Relaxed structures from a DFT study of interstitial H near the interface of amorphous HfO2 on amorphous Al2O3

They can include metastable forms and reference structures, such as a clean host or a free molecule. Learned potentials proposed many of the starting structures, and made any amorphous part.

A periodic cell (Al52HHf40O158, charge +1), relaxed in r2SCAN:
251
Lattice="11 0 0 0 11 0 0 0 23.3476" pbc="T T T"
Al 3.314 7.148 0.003
O 0.761 4.507 0.148
Hf 0.059 6.544 0.242
Hf 1.195 9.481 0.288
Hf 4.685 2.297 0.432
O 2.411 0.151 0.489
O 9.673 3.077 0.498
O 3.758 5.445 0.526
O 7.103 7.255 0.631
Hf 8.181 1.828 0.779
Hf 4.529 9.976 0.945
Hf 8.073 8.941 1.088
O 1.748 7.612 1.168
O 10.06 8.22 1.153
O 4.436 7.814 1.31
O 8.605 10.969 1.471
O 0.972 1.909 1.643
O 7.512 4.984 1.573
Hf 5.398 5.85 1.807
O 6.317 9.828 1.806
O 5.104 3.779 1.938
O 4.33 1.185 2.007
O 10.218 5.631 2.021
Hf 0.086 3.755 2.138
O 0.885 9.9 2.325
O 7.079 1.752 2.599
O 3.443 9.917 2.62
Hf 2.268 0.644 2.685
O 1.663 4.335 3.075
Hf 2.928 7.968 3.054
Hf 10.689 8.33 3.14
O 8.457 9.027 3.169
Hf 8.46 5.261 3.315
O 3.926 6.252 3.316
Hf 7.41 10.882 3.378
O 9.558 3.473 3.525
O 6.61 6.455 3.478
Hf 5.417 2.705 3.621
O 1.206 7.173 3.695
O 3.642 1.679 4.247
O 9.441 6.958 4.171
O 7.093 3.939 4.306
O 1.304 0.868 4.429
O 8.997 0.553 4.486
O 4.508 4.193 4.616
Hf 2.615 5.141 4.61
H 4.073 0.866 4.655
Hf 7.476 7.913 4.725
O 6.378 9.732 4.734
O 3.248 8.536 4.928
O 10.797 9.16 4.961
O 6.482 1.536 5.14
Hf 8.433 2.494 5.055
Hf 10.816 0.109 5.475
O 1.95 3.473 5.613
Hf 5.709 5.538 5.642
O 7.747 6.012 5.727
O 5.787 7.564 5.885
O 4.204 0.232 6.049
O 1.315 6.027 6.038
Hf 4.657 9.229 6.046
O 10.04 5.072 6.109
Hf 10.518 7.177 6.085
O 10.306 2.086 6.181
O 8.606 8.575 6.214
Hf 2.643 1.654 6.318
O 3.805 5.884 6.436
O 1.42 0.019 6.857
O 8.094 3.157 6.901
O 4.353 2.797 7.025
Hf 0.615 4.135 7.001
Hf 5.7 1.224 7.185
O 0.916 8.197 7.31
O 9.914 10.607 7.397
O 7.754 0.807 7.5
O 6.263 4.984 7.513
Hf 8.414 5.093 7.482
Hf 7.941 9.815 7.568
Hf 2.541 6.936 7.664
O 5.892 10.125 7.68
O 3.699 8.681 7.843
O 1.544 2.44 7.892
O 9.593 6.9 7.856
Hf 9.445 1.783 8.093
O 10.057 3.804 8.412
O 1.485 5.322 8.401
Hf 0.631 9.914 8.386
O 3.77 0.774 8.572
Hf 4.896 4.013 8.668
O 5.995 2.304 8.94
O 4.116 5.881 9.292
O 10.976 0.796 9.386
O 8.385 9.226 9.361
Hf 4.249 9.932 9.42
O 8.354 5.465 9.533
Hf 2.175 1.653 9.665
O 3.178 3.499 9.681
O 2.105 10.335 9.762
O 2.23 7.298 9.92
Hf 9.417 7.306 9.866
O 10.983 8.657 9.922
O 8.844 2.17 9.984
O 5.771 8.447 9.997
Hf 2.172 5.214 10.294
O 5.824 10.931 10.398
Hf 9.565 4.037 10.522
O 0.786 3.749 10.552
O 5.616 3.96 10.78
Hf 5.61 1.866 10.903
Hf 4.518 7.13 10.857
O 10.52 6.02 11.001
Hf 7.223 9.583 11.054
O 3.708 1.466 11.226
O 3.625 8.953 11.229
Hf 10.158 0.824 11.312
Hf 1.509 8.875 11.369
O 8.355 7.851 11.483
O 1.267 1.422 11.61
O 8.206 0.268 11.761
O 8.228 4.413 12.04
O 3.199 5.93 11.999
O 6.121 6.478 12.013
O 10.149 2.687 12.11
Al 6.497 4.737 12.059
O 10.961 10.094 12.101
Al 0.858 3.159 12.234
Al 2.736 1.19 12.732
O 6.456 2.07 12.721
Al 10.731 6.252 12.768
O 1.102 7.427 12.822
Al 7.467 7.308 12.969
O 6.815 9.076 12.986
O 0.631 4.755 13.098
O 2.116 10.43 13.206
Al 8.102 1.31 13.342
O 2.245 2.897 13.353
O 9.052 6.314 13.55
O 4.245 0.618 13.632
Al 2.735 6.582 13.623
O 9.809 0.712 13.668
O 6.562 4.571 13.85
Al 0.326 10.648 13.87
Al 8.353 4.521 13.974
O 3.529 8.173 13.984
Al 5.61 1.52 14.212
O 8.619 2.788 14.298
Al 3.568 9.994 14.255
O 7.007 0.447 14.535
O 4.357 5.842 14.475
Al 1.516 4.074 14.676
O 6.737 7.284 14.73
Al 6.817 9.679 14.663
O 0.859 1.183 14.872
Al 10.212 2.097 14.911
Al 4.879 7.508 15.013
Al 5.368 4.587 15.13
O 1.936 5.823 15.068
O 10.812 9.611 15.203
O 10.826 3.787 15.341
O 5.16 9.476 15.291
O 5.209 2.777 15.403
O 8.214 9.15 15.61
O 8.41 5.179 15.787
O 3.064 10.802 15.768
Al 8.197 7.273 15.878
Al 2.18 1.331 16.035
O 2.398 3.184 15.982
O 9.972 7.051 16.194
O 9.644 1.185 16.317
Al 9.309 10.386 16.348
Al 10.242 5.165 16.427
Al 0.048 8.426 16.492
O 4.287 7.316 16.677
Al 2.281 6.246 16.805
O 5.84 4.873 16.876
Al 4.332 10.29 16.995
O 1.618 7.906 17.143
Al 5.506 2.377 17.172
O 5.308 0.701 17.35
Al 7.627 4.651 17.327
O 0.726 5.487 17.345
O 7.246 2.835 17.365
O 7.349 7.149 17.474
Al 8.513 1.636 17.559
O 10.338 9.664 17.625
O 8.009 10.958 17.606
O 2.486 1.539 17.743
Al 2.531 3.379 17.774
Al 5.603 7.603 17.802
O 9.581 4.373 17.933
O 3.189 5.161 17.904
O 5.505 9.317 18.017
O 2.95 10.061 18.194
O 4.407 3.15 18.421
Al 4.903 4.967 18.454
Al 2.111 8.645 18.675
Al 6.841 10.253 18.681
O 1.162 3.529 18.943
Al 0.156 5.032 19.019
O 9.136 2.043 19.131
O 7.609 5.12 19.069
Al 2.685 0.496 19.243
O 5.323 6.573 19.175
Al 10.688 10.359 19.22
Al 7.994 6.971 19.265
O 0.851 0.618 19.541
O 9.713 6.897 19.509
O 7.611 8.854 19.502
Al 8.813 3.834 19.581
O 0.683 8.981 19.675
O 3.063 7.908 19.931
O 1.109 6.248 19.957
O 6.697 0.425 20.089
Al 0.994 2.288 20.183
O 2.747 1.977 20.29
O 5.358 4.429 20.275
Al 3.974 3.201 20.381
O 9.441 10.761 20.375
Al 8.263 1.27 20.519
O 10.258 4.238 20.539
Al 0.001 7.553 20.451
O 3.791 10.636 20.531
Al 2.686 6.303 20.763
O 7.84 3.036 20.864
Al 5.724 6.086 20.98
O 7.268 6.974 21.018
O 2.982 4.528 21.111
Al 3.987 8.882 21.127
Al 7.242 8.717 21.215
Al 5.284 0.315 21.257
O 5.066 2.241 21.422
Al 6.385 3.489 21.644
O 5.661 9.376 21.579
O 4.325 6.963 21.712
O 0.472 2.416 21.891
Al 9.544 10.612 22.118
O 0.086 8.098 22.168
O 8.477 0.995 22.297
Al 10.378 3.873 22.337
O 6.384 5.098 22.425
O 1.94 6.347 22.42
O 8.395 9.293 22.438
O 9.455 5.555 22.719
O 3.117 8.956 22.765
Al 2.511 4.563 22.887
O 0.08 10.953 22.864
O 5.177 0.409 23.043
Al 1.343 1.544 23.243
O 2.82 2.799 23.218
O 6.627 2.722 23.3
Al 7.784 5.745 23.305

A periodic cell (Al52HHf40O158, charge -1), relaxed in r2SCAN:
251
Lattice="11 0 0 0 11 0 0 0 23.3476" pbc="T T T"
Al 3.333 7.151 0.042
O 0.76 4.52 0.126
Hf 0.05 6.56 0.259
Hf 1.2 9.514 0.328
Hf 4.681 2.306 0.425
O 2.396 0.17 0.456
O 9.677 3.074 0.498
O 3.773 5.427 0.538
O 7.108 7.267 0.583
Hf 8.175 1.841 0.827
Hf 4.51 9.995 0.989
Hf 8.041 8.942 1.127
O 1.731 7.621 1.178
O 10.005 8.192 1.166
O 4.423 7.785 1.37
O 8.548 10.963 1.46
O 0.986 1.945 1.639
O 7.476 4.968 1.551
O 4.29 1.133 1.924
Hf 5.37 5.753 1.892
O 6.276 9.78 1.876
O 5.066 3.694 1.989
O 10.211 5.623 1.984
Hf 0.107 3.77 2.146
O 0.764 9.956 2.284
O 3.311 9.888 2.573
Hf 2.282 0.7 2.725
O 7.138 1.807 2.658
O 1.673 4.424 3.052
Hf 2.93 7.937 3.101
Hf 10.652 8.409 3.147
O 8.4 9.016 3.205
Hf 8.472 5.265 3.272
O 3.954 6.213 3.386
Hf 7.305 10.904 3.443
O 9.589 3.478 3.498
O 6.66 6.461 3.489
H 5.496 0.36 3.703
Hf 5.291 2.41 3.657
O 1.163 7.278 3.718
O 3.42 1.764 4.116
O 9.454 6.937 4.166
O 1.209 0.856 4.418
O 7.18 4.041 4.357
O 8.943 0.621 4.524
Hf 2.694 5.015 4.649
O 4.568 4.091 4.65
Hf 7.545 7.898 4.808
O 3.304 8.588 4.924
O 10.749 9.203 4.966
Hf 8.42 2.574 5.076
O 6.718 9.81 5.221
O 6.489 1.74 5.324
Hf 10.728 0.136 5.471
O 1.885 3.428 5.571
Hf 5.761 5.496 5.597
O 7.761 6.069 5.834
O 5.744 7.553 5.773
O 1.362 5.982 6.017
O 4.211 0.25 6.095
Hf 2.625 1.569 6.103
O 10.047 5.014 6.077
Hf 10.55 7.121 6.061
Hf 4.693 9.265 6.098
O 10.318 2.117 6.223
O 8.744 8.441 6.314
O 3.844 5.808 6.457
O 1.411 10.993 6.811
O 4.277 2.785 7.042
O 8.134 3.158 6.972
Hf 0.609 4.072 7.001
Hf 5.654 1.251 7.213
O 0.941 8.179 7.277
Hf 7.876 9.826 7.428
O 9.875 10.625 7.386
O 6.266 4.957 7.499
Hf 8.431 5.083 7.505
O 7.709 0.811 7.589
Hf 2.556 6.898 7.633
O 1.586 2.389 7.849
O 3.708 8.649 7.838
O 5.837 10.12 7.792
O 9.737 6.767 7.888
Hf 9.412 1.781 8.103
Hf 0.619 9.906 8.324
O 1.517 5.282 8.38
O 10.079 3.805 8.451
Hf 4.837 4.033 8.596
O 3.841 0.778 8.702
O 5.976 2.376 8.942
O 8.296 9.158 9.243
O 4.09 5.905 9.282
O 10.972 0.786 9.373
Hf 4.269 9.915 9.429
O 8.325 5.472 9.549
Hf 2.193 1.639 9.617
O 3.16 3.502 9.707
O 2.091 10.301 9.725
Hf 9.4 7.32 9.822
O 2.164 7.288 9.917
O 10.941 8.686 9.887
O 8.851 2.181 10.009
O 5.763 8.437 10.032
Hf 2.15 5.221 10.285
Hf 9.56 4.054 10.524
O 5.807 10.937 10.475
O 0.749 3.793 10.573
O 5.573 3.997 10.807
Hf 5.555 1.902 10.877
Hf 4.517 7.113 10.868
O 10.495 6.052 11.004
Hf 7.244 9.592 11.004
O 3.599 8.921 11.233
Hf 10.178 0.836 11.288
O 3.682 1.495 11.268
Hf 1.487 8.862 11.311
O 8.363 7.871 11.472
O 1.254 1.444 11.598
O 8.239 0.253 11.746
O 3.181 5.94 12.009
O 6.121 6.491 12.028
O 10.135 2.689 12.13
O 8.225 4.432 12.056
Al 6.492 4.748 12.057
O 10.961 10.096 12.093
Al 0.838 3.174 12.235
Al 2.71 1.208 12.741
O 6.454 2.067 12.69
Al 10.713 6.274 12.761
O 1.09 7.442 12.828
Al 7.467 7.338 12.951
O 6.818 9.093 12.965
O 0.597 4.771 13.113
O 2.106 10.457 13.217
Al 8.103 1.313 13.309
O 2.213 2.915 13.365
O 9.038 6.345 13.562
Al 2.705 6.609 13.62
O 4.219 0.648 13.668
O 9.798 0.706 13.685
O 6.554 4.582 13.852
Al 0.319 10.648 13.858
Al 8.344 4.528 13.964
O 3.509 8.19 14.002
Al 5.612 1.538 14.189
O 8.606 2.792 14.295
Al 3.549 10.012 14.258
O 7.004 0.46 14.517
O 4.343 5.861 14.486
Al 6.814 9.692 14.638
Al 1.497 4.08 14.677
O 6.726 7.304 14.726
O 0.847 1.187 14.879
Al 10.198 2.097 14.905
Al 4.871 7.527 15.012
Al 5.36 4.605 15.123
O 1.92 5.832 15.073
O 10.812 9.617 15.208
O 5.159 9.493 15.285
O 5.208 2.799 15.383
O 10.815 3.787 15.353
O 8.211 9.162 15.597
O 8.403 5.188 15.783
O 3.035 10.781 15.783
Al 8.193 7.281 15.86
Al 2.172 1.327 16.036
O 2.386 3.186 15.985
O 9.966 7.059 16.198
O 9.635 1.192 16.321
Al 9.307 10.395 16.338
Al 10.229 5.166 16.429
Al 0.042 8.435 16.5
O 4.299 7.348 16.683
Al 2.253 6.246 16.808
O 5.837 4.881 16.873
Al 4.336 10.288 16.988
Al 5.492 2.393 17.149
O 1.613 7.912 17.151
O 5.274 0.723 17.299
Al 7.623 4.647 17.321
O 7.235 2.834 17.362
O 0.703 5.498 17.356
O 7.357 7.162 17.471
Al 8.501 1.636 17.562
O 10.329 9.676 17.629
O 8 10.957 17.602
O 2.464 1.537 17.745
Al 2.523 3.376 17.776
Al 5.615 7.618 17.804
O 9.565 4.359 17.921
O 3.179 5.17 17.89
O 5.529 9.336 18.025
O 2.962 10.059 18.206
O 4.391 3.157 18.4
Al 4.89 4.975 18.446
Al 2.114 8.648 18.686
Al 6.879 10.232 18.709
O 1.15 3.54 18.942
Al 0.142 5.052 19.036
O 9.137 2.035 19.128
O 7.61 5.122 19.06
Al 2.685 0.497 19.25
O 5.317 6.579 19.166
Al 10.681 10.362 19.234
Al 8.014 6.962 19.259
O 0.851 0.617 19.55
O 9.74 6.859 19.49
O 7.662 8.844 19.512
Al 8.809 3.828 19.573
O 0.673 8.975 19.669
O 3.061 7.92 19.95
O 1.122 6.249 19.972
O 6.704 0.428 20.082
Al 0.988 2.295 20.183
O 5.35 4.428 20.25
O 2.744 1.991 20.276
Al 3.973 3.209 20.386
O 9.438 10.763 20.392
Al 8.268 1.271 20.533
O 10.248 4.237 20.534
Al 0.003 7.548 20.463
O 3.781 10.645 20.546
O 7.827 3.032 20.84
Al 2.698 6.316 20.788
Al 5.728 6.079 20.971
O 7.277 6.962 20.994
O 2.986 4.538 21.112
Al 3.991 8.885 21.149
Al 7.26 8.699 21.228
Al 5.293 0.302 21.262
O 5.065 2.24 21.415
O 5.676 9.371 21.517
Al 6.389 3.476 21.647
O 4.34 6.96 21.715
O 0.467 2.421 21.885
Al 9.52 10.62 22.148
O 0.065 8.091 22.166
O 8.475 1.018 22.306
Al 10.37 3.884 22.348
O 6.393 5.087 22.39
O 1.963 6.364 22.438
O 8.379 9.301 22.454
O 9.443 5.55 22.71
O 3.158 8.956 22.795
Al 2.511 4.573 22.891
O 0.066 10.951 22.861
O 5.202 0.388 23.041
Al 1.338 1.558 23.247
O 2.819 2.81 23.196
O 6.63 2.718 23.3
Al 7.769 5.749 23.301

A periodic cell (Al52HHf40O158, charge +1), relaxed in HSE06:
251
Lattice="11 0 0 0 11 0 0 0 23.3476" pbc="T T T"
Al 3.318 7.164 0.003
O 0.764 4.524 0.152
Hf 0.057 6.558 0.242
Hf 1.19 9.499 0.284
Hf 4.685 2.3 0.426
O 2.394 0.171 0.477
O 9.676 3.082 0.498
O 3.764 5.461 0.523
O 7.117 7.267 0.621
Hf 8.18 1.836 0.768
Hf 4.531 9.997 0.947
Hf 8.072 8.953 1.078
O 1.745 7.632 1.162
O 10.059 8.23 1.152
O 4.434 7.821 1.317
O 8.597 10.982 1.468
O 0.979 1.931 1.647
O 7.494 5 1.573
Hf 5.385 5.853 1.818
O 6.32 9.838 1.803
O 5.092 3.776 1.944
O 4.316 1.161 1.978
O 10.206 5.636 2.014
Hf 0.091 3.774 2.141
O 0.867 9.929 2.313
O 7.074 1.757 2.589
O 3.417 9.917 2.599
Hf 2.268 0.651 2.676
Hf 2.926 7.973 3.048
O 1.648 4.361 3.101
Hf 10.68 8.371 3.141
O 8.461 9.04 3.16
Hf 8.462 5.277 3.304
O 3.917 6.251 3.312
Hf 7.426 10.894 3.372
O 9.562 3.497 3.528
O 6.615 6.465 3.486
Hf 5.446 2.728 3.635
O 1.195 7.222 3.694
O 3.672 1.687 4.238
O 9.443 6.976 4.17
O 7.11 3.948 4.304
O 1.33 0.876 4.436
O 9.014 0.578 4.477
O 4.533 4.213 4.628
Hf 2.637 5.141 4.626
H 4.094 0.883 4.655
Hf 7.491 7.925 4.727
O 6.398 9.744 4.731
O 3.286 8.55 4.91
O 10.794 9.183 4.966
O 6.507 1.554 5.145
Hf 8.453 2.51 5.06
Hf 10.832 0.129 5.478
O 1.969 3.482 5.627
Hf 5.727 5.558 5.656
O 7.761 6.022 5.733
O 5.812 7.581 5.893
O 1.333 6.04 6.041
Hf 4.678 9.244 6.043
O 4.223 0.248 6.057
O 10.064 5.093 6.128
Hf 10.531 7.193 6.085
O 10.319 2.093 6.184
O 8.614 8.588 6.218
Hf 2.66 1.663 6.319
O 3.821 5.907 6.438
O 1.429 0.035 6.861
O 8.125 3.169 6.909
O 4.373 2.801 7.037
Hf 0.636 4.147 7.014
Hf 5.714 1.232 7.199
O 0.927 8.211 7.311
O 9.927 10.624 7.399
O 7.768 0.819 7.518
O 6.282 4.989 7.519
Hf 8.438 5.108 7.486
Hf 7.959 9.828 7.573
Hf 2.55 6.956 7.664
O 5.911 10.134 7.677
O 3.715 8.693 7.837
O 1.567 2.446 7.896
O 9.604 6.919 7.859
Hf 9.462 1.798 8.099
O 10.08 3.815 8.42
O 1.519 5.329 8.401
Hf 0.641 9.93 8.39
O 3.795 0.778 8.59
Hf 4.921 4.019 8.681
O 6.008 2.309 8.956
O 4.146 5.879 9.318
O 10.995 0.8 9.391
O 8.392 9.231 9.366
Hf 4.264 9.934 9.426
O 8.382 5.477 9.534
Hf 2.197 1.657 9.672
O 3.203 3.5 9.687
O 2.12 10.34 9.762
O 2.257 7.301 9.912
Hf 9.428 7.32 9.871
O 0.001 8.667 9.926
O 8.887 2.181 9.995
O 5.777 8.462 10.008
Hf 2.211 5.222 10.292
O 5.83 10.937 10.414
Hf 9.589 4.057 10.533
O 0.811 3.78 10.569
O 5.634 3.962 10.793
Hf 5.609 1.871 10.915
Hf 4.534 7.143 10.873
O 10.517 6.036 11.017
Hf 7.237 9.594 11.062
O 3.71 1.472 11.242
O 3.63 8.959 11.231
Hf 10.175 0.849 11.324
Hf 1.519 8.887 11.373
O 8.365 7.864 11.488
O 1.278 1.442 11.612
O 8.221 0.28 11.763
O 8.242 4.423 12.045
O 3.21 5.948 12.006
O 6.139 6.486 12.015
O 10.169 2.713 12.116
Al 6.516 4.746 12.063
O 10.981 10.112 12.108
Al 0.874 3.179 12.244
Al 2.738 1.204 12.747
O 6.46 2.072 12.728
Al 10.742 6.261 12.777
O 1.11 7.437 12.824
Al 7.481 7.316 12.973
O 6.831 9.082 12.99
O 0.644 4.771 13.113
O 2.125 10.45 13.221
Al 8.106 1.317 13.345
O 2.244 2.905 13.368
O 4.247 0.637 13.647
O 9.062 6.322 13.557
Al 2.742 6.594 13.632
O 9.822 0.733 13.661
O 6.574 4.588 13.851
Al 0.334 10.664 13.877
Al 8.363 4.532 13.975
O 3.531 8.188 13.993
Al 5.619 1.528 14.222
O 8.624 2.797 14.294
Al 3.573 10.01 14.268
O 7.014 0.45 14.532
O 4.368 5.86 14.478
Al 1.513 4.083 14.688
O 6.746 7.305 14.734
Al 6.823 9.681 14.665
O 0.857 1.194 14.886
Al 10.213 2.11 14.91
Al 4.883 7.525 15.019
Al 5.38 4.605 15.129
O 1.946 5.831 15.075
O 10.809 9.627 15.207
O 10.822 3.8 15.346
O 5.163 9.491 15.287
O 5.219 2.797 15.398
O 8.217 9.162 15.62
O 8.414 5.193 15.793
O 3.069 10.817 15.777
Al 8.201 7.287 15.884
Al 2.182 1.344 16.041
O 2.393 3.192 15.991
O 9.973 7.066 16.198
O 9.631 1.197 16.31
Al 9.311 10.4 16.349
Al 10.236 5.177 16.434
Al 0.045 8.443 16.496
O 4.306 7.332 16.681
Al 2.266 6.252 16.811
O 5.841 4.88 16.878
Al 4.338 10.314 17
O 1.616 7.917 17.147
Al 5.506 2.405 17.168
O 5.305 0.729 17.336
Al 7.625 4.667 17.332
O 7.247 2.852 17.366
O 0.717 5.499 17.351
O 7.354 7.154 17.479
Al 8.507 1.649 17.555
O 10.346 9.688 17.624
O 8.012 10.971 17.608
O 2.48 1.551 17.748
Al 2.531 3.389 17.78
Al 5.614 7.622 17.806
O 9.581 4.387 17.939
O 3.184 5.174 17.899
O 5.516 9.339 18.011
O 2.955 10.074 18.198
O 4.402 3.17 18.416
Al 4.895 4.986 18.447
Al 2.111 8.66 18.677
Al 6.853 10.26 18.683
O 1.163 3.544 18.948
Al 0.151 5.044 19.026
O 9.13 2.054 19.124
O 7.611 5.129 19.073
Al 2.684 0.51 19.245
O 5.32 6.586 19.171
Al 10.692 10.377 19.22
Al 7.998 6.975 19.268
O 9.715 6.899 19.517
O 7.617 8.861 19.497
O 0.855 0.632 19.551
Al 8.813 3.841 19.579
O 0.677 8.992 19.67
O 3.054 7.926 19.94
O 1.109 6.258 19.962
O 6.697 0.432 20.086
Al 1 2.304 20.186
O 2.751 1.995 20.284
O 5.353 4.444 20.269
Al 3.973 3.221 20.381
Al 0.003 7.563 20.45
O 9.44 10.776 20.368
Al 8.26 1.281 20.511
O 10.255 4.239 20.542
O 3.786 10.65 20.531
Al 2.687 6.319 20.77
O 7.833 3.041 20.854
Al 5.723 6.097 20.973
O 7.263 6.989 21.009
O 2.984 4.547 21.115
Al 3.984 8.896 21.129
Al 5.282 0.322 21.248
Al 7.239 8.729 21.206
O 5.062 2.259 21.421
Al 6.385 3.5 21.637
O 5.659 9.388 21.56
O 4.324 6.977 21.707
O 0.481 2.432 21.894
Al 9.538 10.626 22.108
O 0.085 8.101 22.165
O 8.476 1.008 22.288
Al 10.38 3.884 22.342
O 6.394 5.109 22.409
O 1.942 6.36 22.426
O 8.387 9.311 22.429
O 9.455 5.558 22.723
O 3.127 8.973 22.771
Al 2.515 4.581 22.886
O 0.067 10.957 22.858
O 5.177 0.417 23.029
Al 1.345 1.572 23.248
O 2.824 2.819 23.221
O 6.624 2.732 23.295
Al 7.782 5.751 23.306
